Relaxed surfaces of Cr2Mo3O12 (Pbcn)

Miller indices refer to the conventional cell with roughly a = 12.7 Å, b = 9.2 Å, c = 9.2 Å. A slab's termination, or an adsorbate's site, needn't be the most stable one. Unless it was free, the lattice is the bulk crystal's, which may come from another functional.

A (100) slab (8 Cr, 12 Mo and 48 O atoms), relaxed in r2SCAN:
68
Lattice="9.207 0 0 0 9.2866 0 0 0 27.0682" pbc="T T F"
O 2.981 0.185 7.272
O 6.24 4.843 7.271
O 3.353 2.886 8.126
O 5.839 7.541 8.127
O 5.485 0.901 8.471
Mo 3.7 1.147 8.459
O 3.733 5.53 8.478
Mo 5.514 5.797 8.46
Cr 2.392 4.293 8.943
Cr 6.812 8.938 8.947
O 0.831 3.118 9.056
O 8.358 7.745 9.068
O 8.032 1.105 9.358
O 1.187 5.759 9.355
O 3.041 0.713 10.057
O 6.185 5.373 10.055
Mo 8.99 2.304 10.221
Mo 0.217 6.943 10.225
O 2.908 3.991 10.714
O 6.282 8.652 10.716
O 7.952 3.47 11.034
O 1.244 8.123 11.032
O 0.8 1.523 11.436
O 8.427 6.148 11.447
Cr 2.293 0.294 11.781
Cr 6.917 4.938 11.782
O 5.417 3.721 12.12
O 3.78 8.35 12.132
Mo 3.674 3.496 12.239
Mo 5.527 8.145 12.244
O 3.331 1.794 12.545
O 5.892 6.448 12.546
O 3.032 4.502 13.525
O 7.635 4.502 13.543
O 1.56 9.158 13.539
O 6.163 9.158 13.529
O 7.934 1.794 14.523
O 1.288 6.448 14.522
Mo 8.278 3.496 14.829
Mo 0.923 8.145 14.825
O 0.814 3.721 14.949
O 8.384 8.35 14.936
Cr 6.896 0.294 15.287
Cr 2.314 4.938 15.286
O 5.404 1.523 15.633
O 3.823 6.148 15.621
O 3.349 3.47 16.035
O 5.848 8.123 16.036
O 7.511 3.991 16.354
O 1.679 8.652 16.352
Mo 4.387 2.304 16.847
Mo 4.821 6.943 16.843
O 7.644 0.713 17.011
O 1.581 5.373 17.013
O 3.428 1.105 17.71
O 5.791 5.759 17.713
O 5.435 3.118 18.012
O 3.754 7.745 18
Cr 6.995 4.293 18.125
Cr 2.209 8.938 18.121
O 0.881 0.901 18.597
Mo 8.304 1.147 18.609
O 8.336 5.53 18.59
Mo 0.91 5.797 18.608
O 7.957 2.886 18.942
O 1.236 7.541 18.941
O 7.584 0.185 19.796
O 1.636 4.843 19.797
